Relaxed surfaces of HfTi3C4 (Cmmm)

Miller indices refer to the conventional cell with roughly a = 8.8 Å, b = 6.2 Å, c = 3.1 Å. A slab's termination, or an adsorbate's site, needn't be the most stable one. Unless it was free, the lattice is the bulk crystal's, which may come from another functional.

A (100) slab (12 C, 3 Hf and 9 Ti atoms), relaxed in r2SCAN with the first 8 atoms held:
24
Lattice="3.1255 0 0 0 6.239 0 0 0 26.069" pbc="T T F"
C 0 3.119 11.912
C 0 0 11.989
Ti 1.563 1.56 11.95
Ti 1.563 4.679 11.95
Ti 0 0 14.157
C 1.563 1.506 14.157
Hf 0 3.119 14.157
C 1.563 4.733 14.157
C 0 0 7.494
C 0 3.119 7.539
Ti 1.563 1.577 7.633
Ti 1.563 4.662 7.633
C 1.563 1.615 9.733
C 1.563 4.624 9.733
Hf 0 0 9.764
Ti 0 3.119 9.769
Ti 1.563 1.547 16.338
Ti 1.563 4.692 16.338
C 0 0 16.353
C 0 3.119 16.395
Ti 0 3.119 18.439
Hf 0 0 18.544
C 1.563 1.622 18.569
C 1.563 4.617 18.569

A (021) slab (20 C, 5 Hf and 15 Ti atoms), relaxed in r2SCAN:
40
Lattice="6.2425 0 0 0.005 6.2425 0 0 0 23.9081" pbc="T T F"
C 1.523 1.521 7.482
Hf 3.119 3.117 7.53
C 4.708 4.704 7.527
C 4.703 1.521 7.558
C 1.524 4.702 7.558
Ti 6.231 6.226 7.639
Ti 6.227 3.123 7.659
Ti 3.128 6.225 7.659
C 3.142 3.139 9.747
C 6.207 3.139 9.743
C 3.144 6.204 9.743
C 6.21 6.205 9.705
Hf 1.557 1.556 9.759
Ti 4.668 1.558 9.764
Ti 1.562 4.667 9.764
Ti 4.67 4.666 9.763
C 4.646 4.642 11.913
C 1.578 1.576 11.995
C 4.643 1.577 11.954
Ti 3.112 3.109 11.954
Ti 6.233 3.109 11.954
C 1.581 4.641 11.954
Ti 3.114 6.23 11.954
Hf 6.235 6.23 11.954
Ti 1.554 1.552 14.145
Ti 4.661 1.552 14.144
Ti 1.555 4.66 14.144
Hf 4.666 4.662 14.149
C 0.013 0.013 14.203
C 3.079 0.014 14.165
C 0.017 3.079 14.165
C 3.082 3.079 14.161
Ti 6.239 3.095 16.249
Ti 3.1 6.236 16.249
Ti 6.24 6.235 16.269
C 1.516 1.515 16.381
C 4.699 1.516 16.35
Hf 3.104 3.101 16.378
C 1.52 4.698 16.35
C 4.701 4.697 16.426
